Computed properties of TiNbW2C3 (Cm)

TiNbW2C3 was built from Ti2W2C3 (C2/m; itself a constructed crystal) by making a 1 + 1 superlattice of Ti and Nb (100) planes (on the ordered crystal's own axes).

Method
VASP relaxed the cell in r2SCAN, with PBE PAW potentials (C, Ti_sv, Nb_sv, W_sv), a 520 eV cutoff, Gaussian smearing of 0.1 eV. A copy was also relaxed with the machine-learned potential PET-MAD-S 1.6.

Computing times, on virtual CPUs of a shared Intel Xeon server
Method | k-points | One run
r2SCAN (VASP) | 13×13×8 | not given
r2SCAN (GPAW) | 13×13×8 | 16 min on 8 CPUs
OFR2 (VASP) | 13×13×8 | not given
PET-MAD-S 1.6 | n/a | under 1 s on 1 CPU
One run is the wall time to compute the 7-atom cell from scratch, at fixed geometry with those k-points, plus any analysis of its bands, orbitals and charges, which differs between methods.

The formation energy's elemental references include diamond-cubic C. The density of states is a broadened average over interpolated bands, and can be 20% or more from the value at the Fermi level itself.

Structure
Monoclinic, Cm (No. 8), with a = 10.188 Å, b = 3.074 Å, c = 5.291 Å, β = 101.4°
C 2a (0.0029, 0, 0.995), 2a (0.2508, 0, 0.751), 2a (0.7439, 0, 0.248)
Nb 2a (0.3758, 0, 0.133)
Ti 2a (0.6264, 0, 0.872)
W 2a (0.1294, 0, 0.364), 2a (0.8708, 0, 0.637)

Properties
Property | Method and value
Formation energy (eV/atom) | r2SCAN gives −0.511, PET-MAD-S 1.6 gives −0.509
Volume per atom (Å³) | r2SCAN gives 11.60, PET-MAD-S 1.6 gives 11.55
Bulk modulus (GPa) | PET-MAD-S 1.6 gives 263
Density of states within 0.4 eV of E_F (states/eV per atom) | r2SCAN gives 0.31

It has no band gap in r2SCAN.

Stability
At 0 K, PET-MAD-S 1.6 finds no imaginary vibration in a supercell of 56 atoms.